Relaxed structures from a DFT study of Ge on W's site at the 1/2⟨111⟩ 71° mixed dislocation in W (Im-3m)

They can include metastable forms and reference structures, such as a clean host or a free molecule. Learned potentials proposed many of the starting structures, and made any amorphous part.

The defect in the dipole's cell (GeW608), relaxed in PBEsol with the first 423 atoms held:
609
Lattice="37.532 0 -0.4553 1.2473 31.2353 0.4388 0 0 8.1959" pbc="T T T"
W 36.922 8.81 -0.157
W 33.022 10.916 -0.154
W 36.726 13.341 -0.213
W 33.29 2.059 -0.055
W 29.279 4.149 -0.1
W 21.42 4.219 -0.142
W 37.208 4.397 -0.07
W 25.363 6.362 -0.116
W 33.159 6.452 -0.11
W 17.566 6.561 -0.118
W 29.231 8.595 -0.12
W 21.526 8.669 -0.101
W 25.385 10.83 -0.106
W 17.797 11.057 -0.054
W 29.192 13.066 -0.135
W 21.614 13.177 -0.065
W 37.399 0.061 0.01
W 13.908 8.953 -0.039
W 6.756 9.249 0.12
W 10.371 11.446 0.058
W 6.653 13.708 0.131
W 2.994 11.273 0.212
W 3.523 6.744 0.343
W 3.838 2.419 0.469
W 7.911 0.322 0.568
W 7.907 4.784 0.565
W 15.943 0.062 0.672
W 11.978 2.424 0.666
W 35.546 11.012 0.735
W 35.432 15.554 0.689
W 24.043 4.155 0.781
W 31.907 4.207 0.823
W 16.131 4.413 0.751
W 27.957 6.356 0.797
W 20.171 6.474 0.792
W 35.771 6.537 0.798
W 12.288 6.76 0.789
W 24.091 8.611 0.802
W 31.803 8.641 0.783
W 16.423 8.842 0.838
W 27.934 10.818 0.79
W 20.313 10.959 0.836
W 24.13 13.098 0.822
W 31.718 13.124 0.751
W 35.968 2.169 0.872
W 12.826 11.303 0.92
W 16.62 13.393 0.892
W 16.709 17.959 0.935
W 9.076 9.259 1.008
W 9.16 13.718 0.997
W 12.926 15.843 0.955
W 9.161 18.182 1.005
W 5.337 20.39 1.029
W 12.977 20.359 0.983
W 1.452 22.523 1.033
W 9.16 22.655 1.008
W 13.052 24.835 1.013
W 5.264 24.85 1.003
W 1.271 26.945 0.972
W 9.16 27.111 1.008
W 5.193 29.272 0.968
W 13.122 29.267 1.047
W 5.451 11.428 1.072
W 1.678 13.475 1.123
W 5.385 15.907 1.051
W 1.591 18.018 1.079
W 1.912 8.925 1.174
W 2.36 4.516 1.311
W 6.277 6.861 1.318
W 2.561 0.18 1.399
W 6.558 2.53 1.437
W 37.383 29.07 1.386
W 10.575 0.283 1.526
W 37.806 20.226 1.523
W 37.581 24.701 1.46
W 14.682 2.297 1.61
W 10.719 4.663 1.593
W 34.229 13.221 1.635
W 37.92 15.684 1.569
W 26.66 4.128 1.707
W 18.784 4.309 1.671
W 34.549 4.293 1.742
W 22.768 6.404 1.702
W 30.556 6.389 1.712
W 14.949 6.658 1.708
W 26.66 8.584 1.707
W 18.968 8.748 1.732
W 34.368 8.715 1.682
W 30.483 10.849 1.685
W 22.843 10.88 1.731
W 26.659 13.057 1.709
W 11.452 9.096 1.848
W 15.3 11.17 1.795
W 19.111 13.28 1.779
W 15.421 15.735 1.838
W 7.911 11.514 1.931
W 11.654 13.638 1.864
W 7.902 15.95 1.929
W 11.69 18.141 1.892
W 15.507 20.279 1.878
W 7.886 20.421 1.924
W 4.017 22.598 1.932
W 11.729 22.629 1.912
W 15.649 24.765 1.923
W 7.863 24.883 1.917
W 3.912 27.032 1.891
W 11.777 27.084 1.933
W 7.839 29.327 1.903
W 4.376 9.074 2.019
W 4.16 13.613 1.998
W 4.102 18.114 1.963
W 15.78 29.173 1.978
W 0.517 11.131 2.072
W 0.861 6.637 2.158
W 35.952 31.177 2.249
W 5.245 0.282 2.342
W 1.129 2.289 2.257
W 5.096 4.655 2.27
W 9.261 2.533 2.429
W 13.256 0.18 2.469
W 17.369 2.176 2.541
W 9.531 6.867 2.54
W 36.726 13.341 2.519
W 32.94 15.429 2.542
W 36.627 17.897 2.471
W 29.279 4.149 2.632
W 21.42 4.219 2.59
W 13.451 4.529 2.555
W 25.363 6.362 2.616
W 33.159 6.452 2.622
W 17.566 6.561 2.614
W 29.231 8.595 2.612
W 21.526 8.669 2.631
W 36.922 8.81 2.575
W 25.385 10.83 2.626
W 33.022 10.916 2.578
W 29.192 13.066 2.597
W 37.399 0.061 2.742
W 33.29 2.059 2.677
W 37.208 4.397 2.662
W 13.908 8.953 2.693
W 17.797 11.057 2.678
W 21.614 13.177 2.667
W 14.137 13.515 2.74
W 17.91 15.619 2.723
W 10.371 11.446 2.79
W 10.42 15.925 2.807
W 14.206 18.062 2.78
W 6.628 18.173 2.849
W 10.435 20.409 2.82
W 6.588 22.644 2.835
W 14.294 22.57 2.815
W 2.66 24.786 2.824
W 10.456 24.877 2.831
W 6.541 27.09 2.815
W 2.529 29.18 2.769
W 10.478 29.326 2.844
W 6.756 9.249 2.852
W 2.994 11.273 2.944
W 6.653 13.708 2.863
W 2.88 15.809 2.904
W 2.798 20.323 2.869
W 14.401 27.02 2.856
W 3.523 6.744 3.075
W 3.838 2.419 3.201
W 7.911 0.322 3.3
W 7.907 4.784 3.297
W 15.943 0.062 3.404
W 11.978 2.424 3.398
W 35.432 15.554 3.421
W 24.043 4.155 3.513
W 16.131 4.413 3.483
W 27.957 6.356 3.529
W 20.171 6.474 3.524
W 35.771 6.537 3.53
W 12.288 6.76 3.521
W 24.091 8.611 3.534
W 31.803 8.641 3.515
W 27.934 10.818 3.522
W 35.546 11.012 3.467
W 31.718 13.124 3.483
W 35.968 2.169 3.604
W 31.907 4.207 3.555
W 16.423 8.842 3.57
W 20.313 10.959 3.568
W 24.13 13.098 3.554
W 16.62 13.393 3.624
W 9.076 9.259 3.741
W 12.826 11.303 3.652
W 9.16 13.718 3.729
W 12.926 15.843 3.687
W 16.709 17.959 3.667
W 9.161 18.182 3.737
W 12.977 20.359 3.715
W 9.16 22.655 3.74
W 13.052 24.835 3.745
W 5.264 24.85 3.735
W 1.271 26.945 3.704
W 9.16 27.111 3.74
W 5.193 29.272 3.7
W 5.451 11.428 3.804
W 5.385 15.907 3.783
W 1.591 18.018 3.811
W 5.337 20.39 3.761
W 1.452 22.523 3.765
W 13.122 29.267 3.779
W 1.912 8.925 3.906
W 1.678 13.475 3.855
W 2.36 4.516 4.043
W 6.277 6.861 4.05
W 2.561 0.18 4.131
W 37.383 29.07 4.118
W 6.558 2.53 4.169
W 37.581 24.701 4.192
W 10.576 0.283 4.258
W 14.682 2.297 4.342
W 10.719 4.663 4.325
W 37.92 15.684 4.301
W 37.806 20.226 4.255
W 26.66 4.128 4.439
W 18.784 4.309 4.403
W 22.768 6.404 4.434
W 30.556 6.389 4.444
W 14.949 6.658 4.44
W 26.66 8.584 4.439
W 34.368 8.715 4.414
W 30.483 10.849 4.417
W 26.659 13.057 4.441
W 34.229 13.221 4.367
W 34.549 4.293 4.474
W 18.968 8.748 4.464
W 22.843 10.88 4.463
W 15.3 11.17 4.526
W 19.111 13.28 4.511
W 11.452 9.096 4.58
W 11.655 13.638 4.596
W 15.421 15.735 4.57
W 11.69 18.141 4.624
W 15.507 20.279 4.61
W 11.729 22.629 4.644
W 7.863 24.883 4.649
W 3.912 27.032 4.623
W 7.839 29.327 4.635
W 7.911 11.514 4.663
W 4.16 13.613 4.73
W 7.902 15.95 4.661
W 4.102 18.114 4.695
W 7.886 20.421 4.656
W 4.017 22.598 4.664
W 15.649 24.765 4.655
W 11.777 27.084 4.665
W 15.78 29.173 4.71
W 4.376 9.074 4.751
W 0.517 11.131 4.804
W 0.861 6.637 4.89
W 1.129 2.289 4.989
W 5.096 4.655 5.002
W 35.952 31.177 4.981
W 5.245 0.282 5.074
W 13.256 0.18 5.201
W 9.261 2.533 5.161
W 36.627 17.897 5.203
W 17.369 2.176 5.273
W 21.42 4.219 5.322
W 13.451 4.529 5.287
W 25.363 6.362 5.348
W 17.566 6.561 5.346
W 9.53 6.866 5.272
W 29.231 8.595 5.344
W 36.922 8.81 5.307
W 33.022 10.916 5.31
W 29.192 13.066 5.329
W 36.726 13.341 5.251
W 32.94 15.429 5.274
W 33.29 2.059 5.409
W 29.279 4.149 5.364
W 37.207 4.397 5.394
W 33.159 6.452 5.354
W 21.526 8.669 5.363
W 13.908 8.953 5.425
W 25.385 10.83 5.358
W 17.797 11.057 5.41
W 21.614 13.177 5.399
W 37.399 0.061 5.474
W 10.371 11.446 5.522
W 14.137 13.515 5.472
W 17.91 15.619 5.455
W 10.42 15.925 5.539
W 14.206 18.062 5.511
W 14.294 22.57 5.547
W 6.541 27.09 5.547
W 2.529 29.18 5.501
W 6.756 9.249 5.584
W 6.653 13.708 5.595
W 2.88 15.809 5.636
W 6.628 18.173 5.581
W 2.798 20.323 5.601
W 10.435 20.409 5.552
W 6.588 22.644 5.567
W 2.66 24.786 5.556
W 10.456 24.877 5.563
W 14.401 27.02 5.588
W 10.478 29.326 5.576
W 2.994 11.273 5.676
W 3.523 6.744 5.807
W 3.838 2.419 5.933
W 7.911 0.322 6.032
W 7.907 4.784 6.029
W 15.943 0.062 6.136
W 11.978 2.424 6.13
W 24.043 4.155 6.245
W 16.131 4.413 6.215
W 31.803 8.641 6.246
W 35.546 11.012 6.199
W 31.718 13.124 6.215
W 35.432 15.554 6.153
W 35.968 2.169 6.336
W 31.907 4.207 6.287
W 27.957 6.356 6.261
W 20.171 6.474 6.256
W 35.771 6.537 6.262
W 12.288 6.76 6.253
W 24.091 8.611 6.266
W 16.423 8.842 6.302
W 27.934 10.818 6.254
W 20.313 10.959 6.3
W 24.13 13.098 6.286
W 12.826 11.303 6.384
W 16.62 13.393 6.356
W 12.926 15.843 6.419
W 16.709 17.959 6.399
W 12.977 20.359 6.447
W 1.271 26.945 6.436
W 5.193 29.272 6.432
W 9.076 9.26 6.472
W 5.451 11.428 6.536
W 9.16 13.718 6.46
W 5.385 15.907 6.515
W 1.591 18.018 6.543
W 9.161 18.182 6.469
W 5.337 20.39 6.493
W 1.452 22.523 6.497
W 9.16 22.655 6.472
W 13.052 24.835 6.477
W 5.264 24.85 6.467
W 9.16 27.111 6.472
W 13.122 29.267 6.511
W 1.912 8.925 6.638
W 1.678 13.475 6.587
W 2.36 4.516 6.775
W 6.277 6.861 6.782
W 2.561 0.18 6.863
W 6.558 2.53 6.901
W 37.581 24.701 6.924
W 37.383 29.07 6.85
W 10.575 0.283 6.99
W 37.92 15.684 7.033
W 37.806 20.226 6.987
W 14.682 2.297 7.074
W 18.784 4.309 7.135
W 10.719 4.663 7.057
W 34.368 8.715 7.146
W 30.483 10.849 7.149
W 34.229 13.221 7.099
W 26.66 4.128 7.171
W 34.549 4.293 7.206
W 22.768 6.404 7.166
W 30.556 6.389 7.176
W 14.949 6.658 7.172
W 26.66 8.584 7.171
W 18.968 8.748 7.196
W 22.843 10.88 7.195
W 26.659 13.057 7.173
W 19.111 13.28 7.243
W 11.452 9.096 7.312
W 15.3 11.17 7.259
W 11.654 13.638 7.328
W 15.421 15.735 7.302
W 15.507 20.279 7.342
W 7.911 11.514 7.395
W 7.902 15.95 7.393
W 4.102 18.114 7.427
W 11.69 18.141 7.356
W 7.886 20.421 7.388
W 4.017 22.598 7.396
W 11.729 22.629 7.376
W 15.649 24.765 7.387
W 7.863 24.883 7.381
W 3.912 27.032 7.355
W 11.777 27.084 7.397
W 15.78 29.173 7.442
W 7.839 29.327 7.367
W 4.376 9.074 7.483
W 0.517 11.131 7.536
W 4.16 13.613 7.462
W 0.861 6.637 7.622
W 1.129 2.289 7.721
W 5.096 4.655 7.734
W 35.952 31.177 7.713
W 5.245 0.282 7.806
W 13.256 0.18 7.933
W 9.261 2.532 7.893
W 36.627 17.897 7.935
W 17.369 2.176 8.005
W 13.451 4.529 8.019
W 9.531 6.866 8.004
W 32.94 15.429 8.006
W 14.137 13.515 8.204
W 17.91 15.619 8.187
W 14.206 18.062 8.244
W 2.529 29.18 8.234
W 10.42 15.925 8.271
W 6.628 18.173 8.313
W 2.798 20.323 8.333
W 10.435 20.409 8.284
W 6.588 22.644 8.299
W 14.294 22.57 8.279
W 2.66 24.786 8.288
W 10.456 24.877 8.295
W 14.401 27.02 8.32
W 6.541 27.09 8.279
W 10.478 29.326 8.308
W 2.88 15.809 8.368
W 25.342 1.909 -0.125
Ge 26.485 24.406 0.247
W 22.376 26.695 0.168
W 26.571 28.687 0.306
W 22.571 31.05 0.252
W 30.577 30.96 0.376
W 30.757 26.596 0.456
W 34.696 28.954 0.458
W 35.302 20.107 0.64
W 34.966 24.602 0.556
W 20.043 2.062 0.738
W 31.656 17.631 0.712
W 31.44 22.169 0.68
W 27.979 1.912 0.814
W 27.918 15.294 0.782
W 24.166 17.602 0.843
W 27.895 19.75 0.777
W 20.4 15.5 0.874
W 20.512 20.06 0.916
W 24.317 22.11 0.852
W 16.848 22.491 0.981
W 20.862 24.574 1.012
W 17.037 26.931 1.044
W 21.147 28.934 1.11
W 25.111 26.547 1.161
W 25.25 30.945 1.197
W 29.283 28.718 1.293
W 33.262 31.063 1.318
W 29.62 24.376 1.415
W 33.473 26.727 1.406
W 33.907 22.313 1.534
W 34.14 17.764 1.589
W 30.361 19.819 1.635
W 22.701 1.967 1.671
W 30.627 1.969 1.748
W 30.434 15.336 1.661
W 26.659 17.531 1.71
W 26.719 22.058 1.665
W 22.896 15.394 1.756
W 19.198 17.842 1.82
W 22.989 19.931 1.783
W 19.386 22.392 1.874
W 23.514 24.458 1.93
W 19.692 26.823 1.967
W 19.881 31.174 2.045
W 23.853 28.8 2.061
W 27.959 26.464 2.179
W 27.912 30.911 2.156
W 36.148 26.843 2.33
W 31.992 28.829 2.253
W 36.43 22.427 2.414
W 32.312 24.497 2.37
W 32.82 19.968 2.497
W 25.342 1.909 2.607
W 25.402 15.317 2.636
W 29.162 17.542 2.577
W 25.448 19.802 2.645
W 29.046 22.008 2.577
W 21.681 17.717 2.702
W 18.019 20.18 2.767
W 21.889 22.274 2.752
W 18.252 24.678 2.832
W 22.376 26.695 2.903
W 18.456 29.061 2.908
W 26.315 24.392 2.95
W 26.569 28.695 3.037
W 22.571 31.05 2.984
W 30.579 30.962 3.111
W 30.751 26.595 3.19
W 34.696 28.953 3.191
W 34.966 24.602 3.288
W 31.657 17.631 3.445
W 35.301 20.107 3.372
W 31.436 22.171 3.412
W 27.979 1.913 3.545
W 20.043 2.061 3.47
W 27.918 15.294 3.515
W 27.896 19.751 3.5
W 20.399 15.501 3.606
W 24.165 17.602 3.574
W 20.513 20.061 3.646
W 24.344 22.132 3.573
W 16.848 22.491 3.713
W 20.87 24.575 3.74
W 17.037 26.931 3.776
W 21.147 28.935 3.841
W 25.108 26.563 3.887
W 25.249 30.946 3.929
W 29.271 28.704 4.021
W 33.263 31.064 4.05
W 29.596 24.377 4.139
W 33.471 26.726 4.137
W 34.14 17.764 4.321
W 33.908 22.314 4.265
W 22.701 1.967 4.403
W 30.434 15.335 4.393
W 26.661 17.528 4.442
W 30.359 19.823 4.367
W 26.715 21.986 4.424
W 30.627 1.969 4.481
W 22.895 15.393 4.488
W 22.986 19.925 4.515
W 19.198 17.842 4.552
W 19.384 22.394 4.605
W 23.534 24.466 4.673
W 19.693 26.821 4.699
W 23.858 28.792 4.8
W 19.881 31.173 4.777
W 27.943 26.444 4.909
W 27.913 30.909 4.89
W 31.991 28.829 4.985
W 36.431 22.427 5.146
W 32.317 24.496 5.103
W 36.149 26.843 5.062
W 32.821 19.968 5.228
W 25.343 1.909 5.339
W 29.162 17.543 5.309
W 29.045 22.007 5.317
W 25.402 15.316 5.367
W 21.681 17.715 5.433
W 25.443 19.801 5.379
W 18.019 20.179 5.498
W 21.89 22.272 5.473
W 18.25 24.679 5.564
W 22.375 26.699 5.634
W 18.455 29.061 5.639
W 26.32 24.362 5.685
W 22.572 31.05 5.715
W 26.57 28.697 5.766
W 30.579 30.963 5.839
W 30.753 26.591 5.917
W 34.696 28.953 5.922
W 34.967 24.601 6.019
W 35.302 20.107 6.104
W 31.441 22.167 6.14
W 20.043 2.063 6.203
W 27.918 15.293 6.247
W 31.656 17.631 6.176
W 27.897 19.745 6.239
W 27.98 1.913 6.278
W 20.399 15.501 6.338
W 24.166 17.6 6.306
W 24.323 22.118 6.307
W 20.511 20.058 6.378
W 16.848 22.491 6.445
W 20.874 24.576 6.474
W 17.037 26.931 6.508
W 25.121 26.537 6.628
W 21.147 28.935 6.574
W 25.25 30.945 6.663
W 29.276 28.709 6.755
W 33.263 31.064 6.782
W 29.62 24.367 6.878
W 33.473 26.727 6.869
W 33.909 22.313 6.997
W 22.701 1.967 7.135
W 30.434 15.336 7.125
W 34.14 17.764 7.053
W 30.359 19.821 7.099
W 30.627 1.97 7.213
W 22.896 15.394 7.22
W 26.659 17.531 7.175
W 22.981 19.916 7.247
W 26.693 22.05 7.172
W 19.198 17.841 7.284
W 19.386 22.392 7.336
W 23.505 24.451 7.393
W 19.693 26.823 7.431
W 23.853 28.799 7.526
W 19.882 31.174 7.51
W 27.996 26.483 7.624
W 27.912 30.911 7.62
W 31.992 28.828 7.715
W 32.323 24.494 7.834
W 36.149 26.843 7.794
W 36.431 22.427 7.878
W 29.162 17.542 8.041
W 32.821 19.968 7.961
W 29.059 21.986 8.034
W 25.402 15.316 8.1
W 25.446 19.805 8.105
W 21.682 17.717 8.167
W 18.019 20.18 8.23
W 21.884 22.268 8.208
W 18.253 24.678 8.294
W 18.456 29.061 8.371
